Relaxed crystal structures

CaMg2Pd (Cmcm), relaxed in r2SCAN:
{"group": "Cmcm", "cell": {"a": 4.258, "b": 10.631, "c": 8.154}, "sites": [["Ca", "4c", 0, 0.0572, 0.25], ["Mg", "8f", 0, 0.3434, 0.0579], ["Pd", "4c", 0, 0.7701, 0.25]]}

CaIrAl2 (Cmcm), relaxed in r2SCAN:
{"group": "Cmcm", "cell": {"a": 4.18, "b": 10.706, "c": 7.202}, "sites": [["Ca", "4c", 0, 0.0554, 0.25], ["Al", "8f", 0, 0.3252, 0.0601], ["Ir", "4c", 0, 0.7836, 0.25]]}

CaPt2Si (Cmcm), relaxed in r2SCAN:
{"group": "Cmcm", "cell": {"a": 3.86, "b": 10.455, "c": 7.039}, "sites": [["Ca", "4c", 0, 0.0514, 0.25], ["Pt", "8f", 0, 0.3456, 0.0539], ["Si", "4c", 0, 0.7721, 0.25]]}

CaPtTl2 (Cmcm), relaxed in r2SCAN:
{"group": "Cmcm", "cell": {"a": 4.266, "b": 10.729, "c": 8.394}, "sites": [["Ca", "4c", 0, 0.0689, 0.25], ["Tl", "8f", 0, 0.359, 0.0483], ["Pt", "4c", 0, 0.7789, 0.25]]}

CaYPt2 (Cmcm), relaxed in r2SCAN:
{"group": "Cmcm", "cell": {"a": 3.708, "b": 14.308, "c": 6.829}, "sites": [["Y", "4c", 0, 0.0302, 0.25], ["Pt", "8f", 0, 0.3982, 0.0432], ["Ca", "4c", 0, 0.7642, 0.25]]}

CaYPt2 (Cmcm), relaxed in revTPSS:
{"group": "Cmcm", "cell": {"a": 3.673, "b": 14.231, "c": 6.84}, "sites": [["Y", "4c", 0, 0.0297, 0.25], ["Pt", "8f", 0, 0.3991, 0.0445], ["Ca", "4c", 0, 0.7634, 0.25]]}

CaPdO2 (Cmcm), relaxed in r2SCAN:
{"group": "Cmcm", "cell": {"a": 3.673, "b": 10.809, "c": 5.78}, "sites": [["Ca", "4c", 0, 0.295, 0.25], ["Pd", "4c", 0, 0.0064, 0.25], ["O", "8f", 0, 0.1327, 0.9872]]}

CaIrGe2 (Cmcm), relaxed in r2SCAN:
{"group": "Cmcm", "cell": {"a": 4.074, "b": 10.707, "c": 6.98}, "sites": [["Ca", "4c", 0, 0.0665, 0.25], ["Ge", "8f", 0, 0.3472, 0.0483], ["Ir", "4c", 0, 0.7896, 0.25]]}

CaIrGe2 (Cmcm), relaxed in BEEF-vdW:
{"group": "Cmcm", "cell": {"a": 4.127, "b": 10.742, "c": 7.117}, "sites": [["Ca", "4c", 0, 0.0681, 0.25], ["Ge", "8f", 0, 0.3485, 0.0479], ["Ir", "4c", 0, 0.7899, 0.25]]}

CaRhGa2 (Cmcm), relaxed in r2SCAN:
{"group": "Cmcm", "cell": {"a": 4.171, "b": 10.354, "c": 7.036}, "sites": [["Ca", "4c", 0, 0.0628, 0.25], ["Ga", "8f", 0, 0.3429, 0.0561], ["Rh", "4c", 0, 0.7868, 0.25]]}
